Relaxed structures from a DFT study of an O vacancy near the interface of SiO2 on Si0.75Ge0.25(110) strained to Si

They can include metastable forms and reference structures, such as a clean host or a free molecule. Learned potentials proposed many of the starting structures, and made any amorphous part.

A periodic cell (Ge24H6O72Si128), relaxed in r2SCAN:
230
Lattice="10.8886 0 0 0 11.5491 0 -0.1192 0.8476 31.2664" pbc="T T T"
Si 1.661 4.12 0.429
Si 2.938 6.169 0.483
Si 1.452 0.325 0.643
Si 7.875 2.184 0.566
Si 7.94 6.039 0.603
Si 2.937 2.134 0.688
Si 1.424 7.913 0.716
Si 6.687 0.156 0.8
Si 6.607 4.132 0.839
Si 2.686 9.892 0.764
Si 6.76 8.042 0.867
Si 8.151 9.902 0.857
Si 9.491 2.242 2.382
Si 0.09 4.135 2.364
Si 9.499 6.001 2.429
Si 10.867 0.328 2.513
Si 4.038 6.073 2.596
Ge 0.003 7.938 2.623
Si 5.382 0.234 2.729
Si 4.082 2.165 2.713
Si 4.008 9.901 2.703
Si 9.57 9.929 2.674
Ge 5.382 4.136 2.825
Ge 5.422 7.992 2.798
Si 8.173 2.215 4.423
Si 1.302 4.163 4.435
Si 1.243 0.285 4.53
Si 8.216 6.033 4.477
Si 2.687 6.053 4.526
Si 6.802 0.301 4.583
Ge 2.634 2.2 4.58
Si 1.311 7.938 4.628
Ge 2.646 9.908 4.632
Ge 8.184 9.907 4.62
Si 6.853 4.135 4.657
Si 6.839 7.939 4.677
Si 5.463 0.269 6.53
Si 10.854 0.255 6.5
Ge 9.47 2.181 6.451
Ge 0 4.152 6.458
Si 4.081 6.045 6.46
Si 9.505 6.085 6.453
Ge 4.074 2.215 6.555
Si 5.47 4.149 6.551
Si -0.022 7.98 6.558
Si 5.436 7.971 6.566
Si 4.087 9.906 6.555
Si 9.519 9.895 6.586
Si 8.128 2.198 8.449
Ge 2.719 6.054 8.443
Ge 8.126 6.064 8.414
Ge 1.342 0.274 8.466
Si 6.79 0.275 8.471
Si 2.702 2.226 8.507
Si 1.335 4.112 8.461
Si 6.771 4.107 8.49
Si 1.339 8.001 8.481
Si 6.748 8.008 8.525
Si 2.739 9.881 8.495
Si 8.143 9.904 8.498
Si 9.484 2.195 10.384
Si -0.014 4.093 10.399
Si 4.07 6.091 10.414
Ge 9.536 6.068 10.398
Si 0.012 8.025 10.434
Si 9.505 9.906 10.419
Si -0.04 11.826 10.436
Ge 5.404 11.824 10.433
Si 4.005 2.208 10.452
Ge 5.412 4.13 10.457
Si 5.426 7.991 10.484
Si 4.033 9.87 10.467
Si 8.125 2.201 12.318
Ge 2.67 6.073 12.344
Si 2.67 2.195 12.388
Si 1.31 4.11 12.351
Si 6.769 4.101 12.418
Ge 8.124 6.06 12.387
Si 1.299 8.028 12.411
Si 2.703 9.907 12.419
Ge 8.15 9.906 12.393
Si 1.334 11.812 12.363
Si 6.765 11.844 12.399
Si 6.731 7.999 12.455
Si 4.037 2.18 14.307
Ge 9.505 2.228 14.258
Si 5.411 4.08 14.341
Si -0.003 4.162 14.304
Ge 4.086 6.077 14.332
Si 9.515 6.072 14.313
Si 5.405 11.836 14.325
Si -0.042 7.99 14.359
Si 5.418 8.04 14.431
Si 4.02 9.927 14.398
Si 9.468 9.873 14.387
Ge -0.001 11.79 14.354
Si 1.435 4.111 16.175
Ge 8.07 6.062 16.211
Si 2.75 2.175 16.267
Ge 8.185 2.206 16.28
Si 6.72 4.104 16.284
Si 2.711 6.047 16.266
Si 8.059 9.917 16.278
Si 6.737 11.838 16.262
Ge 1.283 7.983 16.374
Si 6.678 8.024 16.448
Si 2.686 9.934 16.38
Si 1.318 11.855 16.354
Si 0.18 4.203 18.11
Si 9.505 5.95 18.074
Si 4.086 2.192 18.219
Si 9.643 2.342 18.201
Si 4.007 6.009 18.214
Si 9.358 9.976 18.21
Si 5.423 11.81 18.216
Si 5.414 4.124 18.257
Si 10.639 7.993 18.266
Si 10.812 11.817 18.291
Si 5.253 7.958 18.446
Si 3.977 9.984 18.382
H 3.156 2.175 19.388
O 8.592 2.774 19.397
O 8.556 5.528 19.361
O 1.032 4.334 19.533
O 3.038 6.036 19.542
O 6.393 11.748 19.545
O 6.353 4.122 19.621
O 8.438 10.073 19.584
O 0.833 11.597 19.645
O 3.102 10.275 19.76
O 5.915 7.692 19.95
Si 7.934 4.15 19.957
Si 1.89 5.37 20.456
Si 0.246 7.946 20.547
Si 7.352 10.858 20.494
Si 1.757 10.659 20.593
O 0.96 6.562 21.023
O 1.055 9.27 21.025
H 9.805 7.998 21.18
O 6.538 9.762 21.36
O 8.268 4.157 21.511
Si 6.006 8.231 21.478
O 8.041 11.892 21.525
O 2.544 4.605 21.701
O 1.978 11.474 21.958
O 4.599 8.235 22.29
O 7.002 7.287 22.363
O 3.114 2.164 22.461
O 4.993 4.032 22.601
Si 3.395 3.737 22.741
Si 7.723 0.873 23.019
O 6.635 2.055 23.042
Si 8.752 4.653 22.953
O 9.212 6.213 22.988
Si 2.135 1.052 23.102
O 10.013 3.783 23.445
Si 8.159 7.338 23.512
O 0.761 1.749 23.606
Si 6.118 3.466 23.638
O 9.101 1.324 23.693
O 8.505 8.931 23.688
O 7.416 4.417 23.857
Si 4.535 8.333 23.93
O 7.108 11.227 23.891
Si 10.257 2.34 24.139
O 2.959 4.004 24.281
O 5.959 8.964 24.394
O 3.386 9.38 24.373
O 2.788 11.915 24.411
Si 7.339 9.762 24.49
O 4.319 6.911 24.622
H 0.672 9.27 24.945
O 5.381 3.315 25.075
O 7.956 6.903 25.077
Si 2.541 10.496 25.147
O 0.959 10.162 25.157
Si 3.912 3.811 25.588
O 10.137 2.528 25.757
O 2.144 7.034 25.936
O 7.691 9.961 26.062
O 10.403 7.221 26.22
O 9.236 4.926 26.311
Si 8.941 6.517 26.302
Si 3.834 6.822 26.282
O 3.337 2.52 26.449
H 7.635 0.898 26.509
O 3.927 5.117 26.489
O 2.993 10.716 26.716
Si 9.524 3.468 26.924
Si 0.951 7.013 26.976
O 5.5 11.241 27.004
Si 7.122 11.171 26.975
O 8.122 2.957 27.572
O 8.209 6.981 27.658
O 1.352 1.185 27.762
Si 2.648 2.115 27.809
O 0.999 5.631 27.816
Si 4.163 10.858 27.769
O 1.093 8.183 28.094
O 10.554 3.488 28.183
O 7.494 10.854 28.527
O 3.82 1 28.623
O 9.851 11.989 28.582
O 2.264 3.421 28.673
Si 0.907 4.351 28.748
O 9.696 9.381 28.714
O 4.27 9.653 28.811
O 5.867 2.665 28.893
Si 7.315 3.431 28.885
O 7.007 5.01 28.869
Si 7.352 6.592 28.949
O 5.992 7.465 29.025
Si 0.521 12.071 28.983
Si 0.353 9.124 29.132
O 1.11 10.572 29.181
Si 8.959 10.751 29.154
Si 4.845 8.381 29.703
Si 4.855 1.801 29.787
O 8.175 3.032 30.216
O 0.682 4.783 30.291
O 8.284 6.858 30.271
O 0.68 1.321 30.382
O 3.683 7.44 30.374
O 0.358 8.559 30.646
O 3.906 2.699 30.708
O 5.643 12.279 30.676
O 8.953 10.841 30.758
O 5.574 9.165 30.917
H 3.5 10.775 30.883
H 5.447 5.031 31.036

A periodic cell (Ge24H6O72Si128, charge +1, net moment 1 μB), relaxed in r2SCAN:
230
Lattice="10.8886 0 0 0 11.5491 0 -0.1192 0.8476 31.2664" pbc="T T T"
Si 1.479 0.306 0.574
Si 7.935 2.106 0.622
Si 1.454 4.063 0.551
Si 7.953 6.061 0.605
Si 1.458 7.876 0.594
Si 2.825 5.981 0.695
Si 2.714 9.86 0.658
Si 8.026 9.909 0.745
Si 6.592 0.195 0.836
Si 2.879 2.19 0.752
Si 6.698 4.096 0.804
Si 6.656 8 0.756
Si 9.48 2.166 2.448
Si 9.475 6.01 2.445
Si -0.009 0.265 2.472
Si 10.874 4.09 2.456
Ge 0.007 7.927 2.526
Si 9.506 9.893 2.567
Si 4.003 6.026 2.714
Ge 5.369 7.975 2.739
Si 3.955 9.889 2.663
Si 5.316 0.226 2.768
Si 4.023 2.171 2.768
Ge 5.398 4.101 2.773
Si 8.141 2.168 4.447
Si 1.217 0.251 4.514
Si 1.262 4.145 4.479
Si 8.182 6.028 4.47
Si 6.761 0.27 4.596
Ge 2.595 2.178 4.629
Si 6.837 4.115 4.636
Si 2.65 6.026 4.603
Si 1.275 7.929 4.58
Si 6.796 7.935 4.628
Ge 2.629 9.877 4.617
Ge 8.171 9.881 4.566
Si 9.475 6.081 6.447
Si 5.444 0.239 6.545
Si 10.838 0.226 6.489
Ge 9.446 2.159 6.464
Si 5.456 4.128 6.538
Ge 10.851 4.133 6.485
Si 4.062 6.034 6.501
Si 5.422 7.956 6.545
Si 10.849 7.963 6.53
Si 4.061 9.888 6.548
Ge 4.056 2.197 6.575
Si 9.49 9.879 6.555
Ge 8.115 6.049 8.412
Ge 1.325 0.265 8.458
Si 6.774 0.261 8.477
Si 2.691 2.209 8.522
Si 8.117 2.177 8.459
Si 1.317 4.105 8.473
Si 6.759 4.097 8.479
Ge 2.706 6.04 8.471
Si 1.318 7.992 8.466
Si 6.734 8.003 8.506
Si 2.724 9.863 8.491
Si 8.138 9.887 8.484
Si 9.477 2.188 10.389
Si -0.019 4.08 10.409
Si 4.064 6.087 10.429
Ge 9.529 6.064 10.395
Si 0.01 8.013 10.429
Si 9.5 9.902 10.409
Si -0.04 11.814 10.436
Ge 5.399 11.808 10.44
Si 3.999 2.204 10.46
Ge 5.412 4.117 10.454
Si 5.424 7.982 10.468
Si 4.02 9.866 10.464
Si 8.13 2.193 12.324
Si 2.678 2.189 12.398
Si 1.312 4.109 12.355
Si 6.772 4.102 12.416
Ge 2.678 6.064 12.359
Ge 8.13 6.054 12.386
Si 1.301 8.025 12.41
Si 6.736 8.001 12.43
Si 2.704 9.9 12.423
Ge 8.158 9.901 12.388
Si 1.336 11.813 12.363
Si 6.766 11.843 12.4
Si 4.053 2.185 14.313
Ge 9.515 2.23 14.259
Si 5.428 4.08 14.346
Si 0.008 4.16 14.307
Ge 4.098 6.078 14.343
Si 9.523 6.075 14.314
Si 5.418 11.833 14.328
Si -0.029 7.986 14.361
Si 5.429 8.041 14.398
Si 4.027 9.93 14.398
Si 9.483 9.878 14.38
Ge 0.017 11.79 14.36
Si 1.451 4.117 16.172
Ge 8.089 6.069 16.215
Si 2.775 2.184 16.273
Ge 8.211 2.207 16.286
Si 6.745 4.108 16.287
Si 2.729 6.049 16.278
Si 8.091 9.925 16.275
Si 6.76 11.843 16.256
Ge 1.299 7.987 16.378
Si 6.7 8.037 16.392
Si 2.706 9.934 16.387
Si 1.35 11.865 16.354
Si 0.2 4.222 18.107
Si 9.526 5.968 18.083
Si 4.111 2.2 18.224
Si 9.676 2.35 18.204
Si 4.041 6.011 18.218
Si 9.42 9.996 18.196
Si 5.444 11.813 18.204
Si 5.447 4.125 18.263
Si 10.678 8.001 18.284
Si -0.02 11.836 18.301
Si 5.299 7.966 18.37
Si 4.001 9.99 18.391
H 3.184 2.176 19.396
O 8.616 2.777 19.391
O 8.591 5.531 19.372
O 1.06 4.375 19.521
O 6.427 11.751 19.521
O 6.384 4.13 19.627
O 3.11 6.027 19.572
O 8.521 10.129 19.573
O 0.88 11.621 19.663
O 6.127 7.704 19.789
O 3.142 10.295 19.775
Si 7.967 4.152 19.963
Si 1.934 5.376 20.463
Si 7.417 10.897 20.468
Si 0.308 7.972 20.571
Si 1.808 10.696 20.625
O 1.038 6.592 21.041
O 1.097 9.307 21.049
H 9.866 8.005 21.204
Si 6.147 8.206 21.323
O 6.643 9.75 21.31
O 8.313 4.149 21.514
O 8.069 11.968 21.482
O 2.55 4.556 21.695
O 4.68 8.175 22.022
O 2.048 11.528 21.98
O 7.058 7.239 22.267
O 5.012 4.068 22.618
O 3.172 2.179 22.67
Si 3.417 3.774 22.791
Si 7.736 0.907 22.99
Si 8.796 4.632 22.961
O 9.253 6.194 23.02
O 6.635 2.078 23.062
Si 2.179 1.026 23.212
O 10.056 3.76 23.448
Si 8.159 7.309 23.468
Si 4.511 8.389 23.62
O 8.481 8.903 23.619
O 9.105 1.328 23.703
O 0.79 1.71 23.687
Si 6.135 3.493 23.653
O 7.087 11.22 23.761
O 7.45 4.417 23.854
O 3.248 9.341 23.89
Si 10.277 2.323 24.168
O 5.88 9.011 24.243
O 3.001 4.197 24.308
O 4.223 6.988 24.384
Si 7.314 9.771 24.376
O 2.803 11.82 24.51
H 0.524 9.255 24.917
O 7.83 6.893 25.021
O 0.938 10.115 25.012
Si 2.546 10.294 25
O 5.39 3.4 25.102
Si 3.941 3.939 25.613
O 10.141 2.549 25.774
O 1.99 6.942 25.85
Si 3.632 6.847 25.903
O 7.714 9.985 25.926
O 10.27 7.142 26.106
O 9.028 4.875 26.311
Si 8.79 6.474 26.26
O 4.055 5.353 26.418
O 3.268 2.802 26.535
O 3.218 9.967 26.453
H 5.959 11.753 26.564
Si 9.447 3.438 26.931
Si 0.782 7.05 26.916
Si 6.657 10.549 27.029
Si 4.112 8.794 27.17
O 5.629 9.337 27.288
O 8.13 2.746 27.595
O 8.103 7.023 27.616
O 1.371 1.355 27.765
O 0.987 8.373 27.807
Si 2.637 2.345 27.935
O 0.836 5.824 27.948
O 10.45 3.613 28.195
O 7.442 10.894 28.401
O 9.848 12.051 28.511
O 2.14 3.669 28.737
O 3.749 8.487 28.742
O 9.663 9.452 28.689
O 3.728 1.537 28.825
Si 0.75 4.492 28.833
Si 0.524 12.154 28.917
Si 7.493 3.293 28.981
O 7.552 4.892 28.959
Si 7.457 6.486 28.986
Si 0.347 9.215 29.007
Si 8.903 10.839 29.043
O 5.94 2.875 29.08
O 5.898 6.922 29.092
O 1.102 10.647 29.091
Si 4.738 7.787 29.821
Si 4.794 2.096 29.898
O 8.316 2.795 30.304
O 8.317 7.003 30.275
O 0.64 1.345 30.361
O 0.484 4.852 30.392
O 0.491 8.513 30.459
O 3.809 6.821 30.731
O 8.817 10.939 30.655
O 5.489 0.917 30.764
O 5.474 8.897 30.752
H 3.564 10.715 30.802
O 3.991 3.073 30.911
H 5.611 4.964 30.953

A periodic cell (Ge24H6O72Si128), relaxed in r2SCAN:
230
Lattice="10.8886 0 0 0 11.5491 0 -0.1192 0.8476 31.2664" pbc="T T T"
Si 1.478 0.318 0.59
Si 7.933 2.12 0.634
Si 1.455 4.076 0.566
Si 7.952 6.072 0.616
Si 1.457 7.888 0.608
Si 2.822 5.996 0.706
Si 2.712 9.874 0.672
Si 6.595 0.206 0.845
Si 2.876 2.202 0.765
Si 6.696 4.107 0.815
Si 6.657 8.009 0.767
Si 8.024 9.919 0.758
Si 10.877 0.279 2.484
Si 9.48 2.176 2.459
Si 10.871 4.104 2.468
Si 9.475 6.02 2.454
Ge 0.004 7.941 2.536
Si 9.506 9.904 2.578
Si 4.003 6.037 2.723
Ge 5.366 7.99 2.746
Si 3.958 9.899 2.674
Si 5.317 0.241 2.775
Si 4.024 2.18 2.778
Ge 5.393 4.115 2.783
Si 1.218 0.259 4.526
Si 8.139 2.183 4.46
Si 1.263 4.153 4.491
Si 8.179 6.042 4.481
Si 6.763 0.279 4.604
Ge 2.592 2.192 4.636
Si 6.838 4.123 4.642
Si 2.647 6.04 4.611
Si 1.277 7.938 4.591
Si 6.798 7.943 4.634
Ge 2.625 9.893 4.624
Ge 8.168 9.895 4.576
Si 10.834 0.243 6.497
Ge 9.448 2.167 6.474
Si 5.454 4.142 6.544
Ge 10.848 4.15 6.494
Si 4.064 6.042 6.506
Si 9.476 6.088 6.456
Si 5.419 7.971 6.549
Si 10.845 7.978 6.537
Si 5.441 0.254 6.551
Ge 4.058 2.205 6.581
Si 4.063 9.896 6.552
Si 9.493 9.887 6.562
Ge 8.109 6.066 8.418
Ge 1.329 0.271 8.463
Si 6.776 0.268 8.482
Si 2.688 2.224 8.526
Si 8.112 2.192 8.465
Si 1.32 4.111 8.478
Si 6.76 4.105 8.485
Ge 2.704 6.054 8.475
Si 1.322 7.999 8.468
Si 6.735 8.01 8.508
Si 2.723 9.877 8.494
Si 8.134 9.901 8.487
Si 9.479 2.196 10.392
Si -0.022 4.095 10.412
Si 4.067 6.094 10.431
Ge 9.531 6.071 10.396
Si 0.008 8.027 10.429
Si 9.503 9.909 10.408
Ge 5.396 11.824 10.441
Si 10.846 11.829 10.436
Si 4.001 2.211 10.462
Ge 5.407 4.133 10.457
Si 5.42 7.997 10.469
Si 4.024 9.872 10.464
Si 8.127 2.206 12.325
Si 2.675 2.203 12.397
Si 1.313 4.117 12.356
Si 6.775 4.108 12.415
Ge 2.674 6.079 12.358
Ge 8.128 6.067 12.387
Si 1.302 8.033 12.408
Si 6.737 8.008 12.429
Si 2.703 9.914 12.419
Ge 8.157 9.914 12.386
Si 1.339 11.82 12.361
Si 6.769 11.849 12.398
Si 4.054 2.193 14.309
Ge 9.518 2.237 14.258
Si 5.427 4.093 14.343
Si 0.006 4.173 14.307
Ge 4.099 6.087 14.34
Si 9.525 6.083 14.313
Si 5.418 11.846 14.324
Si -0.031 7.999 14.359
Si 5.427 8.054 14.395
Si 4.029 9.94 14.394
Si 9.484 9.886 14.377
Ge 0.015 11.802 14.356
Si 1.453 4.127 16.171
Ge 8.089 6.081 16.215
Si 2.775 2.195 16.268
Ge 8.21 2.219 16.284
Si 6.747 4.117 16.283
Si 2.73 6.06 16.277
Si 8.09 9.937 16.273
Si 6.76 11.853 16.255
Ge 1.302 7.996 16.373
Si 6.7 8.047 16.389
Si 2.706 9.945 16.384
Si 1.351 11.873 16.351
Si 0.2 4.232 18.102
Si 9.526 5.978 18.081
Si 4.112 2.211 18.219
Si 9.676 2.36 18.2
Si 4.043 6.02 18.215
Si 9.419 10.007 18.191
Si 5.444 11.824 18.201
Si 5.45 4.136 18.256
Si 10.678 8.013 18.279
Si -0.019 11.847 18.295
Si 5.298 7.977 18.366
Si 4.001 10 18.387
H 3.19 2.192 19.395
O 8.624 2.785 19.398
O 8.598 5.541 19.379
O 1.057 4.385 19.523
O 6.42 11.76 19.526
O 6.387 4.138 19.624
O 3.118 6.03 19.577
O 8.522 10.143 19.575
O 0.876 11.633 19.664
O 6.125 7.714 19.791
O 3.144 10.308 19.778
Si 7.969 4.161 19.959
Si 1.933 5.386 20.459
Si 7.415 10.907 20.465
Si 0.309 7.982 20.562
Si 1.806 10.706 20.62
O 1.042 6.605 21.04
O 1.098 9.317 21.049
H 9.872 8.014 21.207
Si 6.147 8.217 21.322
O 6.646 9.76 21.315
O 8.301 4.158 21.517
O 8.064 11.977 21.486
O 2.542 4.567 21.7
O 4.681 8.186 22.027
O 2.043 11.538 21.98
O 7.055 7.25 22.272
O 5.005 4.077 22.621
O 3.164 2.19 22.677
Si 3.409 3.785 22.793
Si 7.73 0.916 22.991
Si 8.789 4.64 22.96
O 9.249 6.202 23.023
O 6.627 2.086 23.067
Si 2.171 1.034 23.212
O 10.047 3.768 23.449
Si 8.158 7.319 23.471
Si 4.512 8.399 23.623
O 8.481 8.913 23.623
O 9.096 1.337 23.711
O 0.781 1.717 23.69
Si 6.128 3.502 23.656
O 7.081 11.229 23.764
O 7.444 4.426 23.858
O 3.251 9.353 23.893
Si 10.269 2.332 24.173
O 5.881 9.018 24.249
O 2.996 4.209 24.311
O 4.22 6.999 24.39
Si 7.314 9.78 24.379
O 2.794 11.829 24.512
H 0.524 9.256 24.941
O 7.831 6.904 25.025
O 0.936 10.119 25.01
Si 2.543 10.302 25.003
O 5.384 3.41 25.105
Si 3.935 3.949 25.617
O 10.136 2.562 25.778
Si 3.63 6.859 25.91
O 1.987 6.956 25.856
O 7.717 9.997 25.928
O 10.27 7.154 26.112
O 9.028 4.886 26.316
Si 8.788 6.486 26.268
O 4.051 5.363 26.421
O 3.262 2.812 26.537
O 3.215 9.976 26.456
H 5.967 11.767 26.565
Si 9.445 3.45 26.94
Si 0.78 7.062 26.926
Si 6.661 10.562 27.032
Si 4.112 8.807 27.177
O 5.628 9.353 27.283
O 8.129 2.757 27.602
O 8.1 7.037 27.621
O 1.368 1.369 27.772
O 0.986 8.385 27.814
Si 2.636 2.356 27.943
O 0.834 5.835 27.953
O 10.451 3.626 28.2
O 7.445 10.906 28.403
O 9.848 12.064 28.52
O 2.141 3.684 28.737
O 3.752 8.504 28.747
O 9.665 9.466 28.689
O 3.73 1.549 28.826
Si 0.75 4.504 28.844
O 7.545 4.904 28.948
Si 0.524 12.168 28.928
Si 7.488 3.305 28.99
Si 7.453 6.498 28.994
Si 0.347 9.229 29.017
O 5.935 2.887 29.081
O 5.894 6.938 29.092
O 1.104 10.66 29.089
Si 8.905 10.85 29.054
Si 4.738 7.801 29.832
Si 4.792 2.108 29.907
O 8.312 2.812 30.31
O 8.316 7.008 30.28
O 0.643 1.358 30.369
O 0.486 4.865 30.4
O 0.49 8.529 30.467
O 3.804 6.835 30.733
O 8.816 10.944 30.662
O 5.492 0.931 30.767
O 5.478 8.91 30.756
H 3.555 10.725 30.809
O 3.982 3.085 30.913
H 5.616 4.979 30.957

A periodic cell (Ge24H6O72Si128, charge +2), relaxed in HSE06:
230
Lattice="10.8886 0 0 0 11.5491 0 -0.1192 0.8476 31.2664" pbc="T T T"
Si 1.659 4.102 0.466
Si 7.876 2.17 0.601
Si 7.912 6.012 0.626
Si 2.952 6.132 0.561
Si 1.46 0.279 0.667
Si 2.918 2.108 0.72
Si 1.452 7.878 0.71
Si 6.721 0.124 0.805
Si 2.707 9.86 0.794
Si 6.597 4.103 0.877
Si 6.765 8.018 0.919
Si 8.175 9.853 0.872
Si 9.501 2.225 2.399
Si 0.088 4.119 2.382
Si 9.499 5.979 2.427
Si 10.87 0.311 2.526
Si 4.054 6.044 2.648
Ge -0.002 7.921 2.6
Si 5.405 0.205 2.732
Si 4.094 2.133 2.725
Si 4.014 9.888 2.734
Si 9.577 9.918 2.692
Ge 5.412 7.977 2.831
Ge 5.387 4.108 2.865
Si 8.185 2.2 4.438
Si 1.312 4.149 4.446
Si 1.246 0.275 4.542
Si 8.225 6.021 4.481
Si 6.812 0.291 4.594
Ge 2.644 2.183 4.593
Si 2.686 6.041 4.552
Si 1.313 7.926 4.617
Ge 8.192 9.897 4.636
Si 6.874 4.12 4.68
Si 6.853 7.926 4.694
Ge 2.646 9.899 4.654
Si -0.025 0.248 6.51
Si 5.474 0.265 6.539
Ge 9.483 2.174 6.464
Ge 0.009 4.146 6.469
Si 4.093 6.042 6.473
Si 9.519 6.082 6.454
Ge 4.09 2.212 6.565
Si 5.483 4.148 6.564
Si -0.012 7.977 6.554
Si 5.446 7.967 6.577
Si 4.101 9.902 6.566
Si 9.532 9.89 6.597
Ge 8.141 6.069 8.417
Ge 1.36 0.277 8.47
Si 6.805 0.278 8.475
Si 2.715 2.231 8.514
Si 8.137 2.202 8.455
Si 1.349 4.116 8.47
Si 6.787 4.112 8.497
Ge 2.73 6.06 8.453
Si 1.353 8.007 8.476
Si 6.763 8.013 8.53
Si 2.754 9.883 8.501
Si 8.156 9.908 8.502
Si -0.025 0.29 10.434
Ge 5.416 0.286 10.434
Si 9.5 2.207 10.383
Si 0.001 4.103 10.406
Si 4.088 6.106 10.418
Ge 9.558 6.082 10.399
Si 0.03 8.042 10.431
Si 9.523 9.919 10.416
Si 4.021 2.221 10.453
Ge 5.425 4.144 10.459
Si 5.442 8.003 10.485
Si 4.051 9.879 10.467
Si 8.141 2.223 12.311
Ge 2.685 6.095 12.345
Si 2.688 2.216 12.386
Si 1.33 4.129 12.354
Si 6.79 4.122 12.412
Ge 8.144 6.08 12.389
Si 6.75 8.018 12.45
Si 1.319 8.052 12.407
Si 2.722 9.928 12.413
Ge 8.165 9.926 12.387
Si 1.358 11.831 12.351
Si 6.784 11.867 12.397
Ge 9.533 2.256 14.241
Si 4.061 2.21 14.3
Si 5.432 4.111 14.329
Si 0.021 4.191 14.308
Ge 4.106 6.105 14.332
Si 9.541 6.101 14.315
Ge 0.019 11.814 14.334
Si 5.427 11.868 14.322
Si -0.023 8.018 14.353
Si 5.436 8.07 14.42
Si 9.489 9.898 14.374
Si 4.044 9.959 14.385
Si 1.458 4.143 16.183
Ge 8.1 6.109 16.219
Si 2.774 2.209 16.255
Ge 8.217 2.247 16.263
Si 6.76 4.142 16.256
Si 2.725 6.079 16.267
Si 8.082 9.953 16.261
Si 1.345 11.892 16.326
Si 6.772 11.877 16.252
Ge 1.306 8.02 16.367
Si 6.699 8.064 16.43
Si 2.705 9.972 16.357
Si 0.203 4.266 18.119
Si 9.528 6.004 18.097
Si 4.122 2.226 18.193
Si 9.674 2.397 18.18
Si 5.453 4.15 18.209
Si 4.044 6.026 18.193
Si 9.396 10.032 18.177
Si 5.457 11.844 18.198
Si -0.049 11.881 18.247
Si 10.671 8.056 18.274
Si 3.997 10.034 18.347
Si 5.254 7.997 18.4
H 3.213 2.228 19.381
O 8.634 2.8 19.401
O 8.605 5.553 19.4
O 6.379 4.149 19.587
O 1.027 4.441 19.575
O 3.155 5.996 19.59
O 8.486 10.12 19.564
O 0.856 11.697 19.617
O 6.402 11.763 19.555
O 3.126 10.347 19.735
Si 7.953 4.168 19.929
O 5.912 7.726 19.921
Si 1.912 5.476 20.444
Si 0.312 8.088 20.55
Si 1.8 10.786 20.549
Si 7.39 10.876 20.459
O 1.086 6.727 21.029
O 1.085 9.431 21.072
H 9.899 8.09 21.246
O 6.608 9.768 21.35
Si 6.012 8.273 21.422
O 8.207 4.142 21.512
O 8.065 11.882 21.537
O 2.482 4.725 21.79
O 2.077 11.693 21.873
O 4.581 8.382 22.225
O 6.9 7.289 22.389
O 4.965 4.107 22.66
Si 3.374 3.903 22.782
O 3.025 2.361 22.903
Si 8.72 4.629 22.931
Si 7.65 0.834 22.999
O 6.528 2.001 22.951
O 9.141 6.197 22.981
Si 2.057 1.083 23.165
O 9.978 3.766 23.451
Si 8.085 7.315 23.504
O 0.63 1.661 23.646
Si 6.121 3.41 23.58
O 8.418 8.906 23.706
O 8.947 1.353 23.778
Si 4.479 8.425 23.833
O 7.398 4.342 23.866
O 7.005 11.194 23.865
Si 10.153 2.325 24.172
O 3.079 4.461 24.43
O 4.221 6.89 24.36
O 3.274 9.305 24.413
O 2.686 11.837 24.418
O 5.861 8.933 24.471
Si 7.258 9.747 24.496
H 0.436 9.652 24.689
O 5.38 3.182 25.037
O 7.877 6.858 25.064
Si 2.478 10.456 25.215
Si 3.292 6.012 25.282
O 0.932 10.044 25.408
Si 4.041 3.682 25.709
O 1.985 6.78 25.734
O 10.096 2.535 25.783
O 7.636 9.94 26.049
O 10.325 7.154 26.226
O 9.153 4.9 26.335
Si 8.839 6.481 26.309
O 4.045 5.134 26.446
O 3.298 2.49 26.463
H 7.672 0.838 26.643
O 3.038 10.691 26.726
Si 0.867 6.933 26.93
Si 9.471 3.454 26.961
Si 7.14 11.101 27.058
O 5.52 11.222 27.125
O 8.082 2.928 27.603
O 8.104 6.979 27.641
O 1.32 1.152 27.753
O 1.042 5.575 27.762
Si 4.158 10.84 27.839
Si 2.616 2.054 27.863
O 1.204 8.144 27.931
O 10.523 3.505 28.196
O 3.795 0.976 28.633
O 2.252 3.406 28.637
O 7.55 10.658 28.557
O 9.864 11.866 28.622
O 9.81 9.268 28.679
Si 0.893 4.332 28.765
O 6.938 4.993 28.828
O 4.221 9.572 28.806
O 5.815 2.662 28.881
Si 7.271 3.422 28.914
Si 7.247 6.579 28.939
O 5.846 7.412 28.918
Si 0.533 11.987 28.994
Si 0.48 9.05 29.055
O 1.198 10.511 29.095
Si 9.019 10.587 29.183
Si 4.846 1.801 29.827
Si 4.835 8.357 29.768
O 8.133 3.048 30.23
O 0.716 4.804 30.282
O 8.149 6.881 30.253
O 0.724 1.236 30.374
O 3.692 7.42 30.441
O 0.547 8.45 30.538
O 3.859 2.683 30.698
O 5.656 12.279 30.673
O 8.999 10.649 30.778
O 5.656 9.136 30.89
H 3.523 10.758 30.912
H 5.451 4.99 31.056
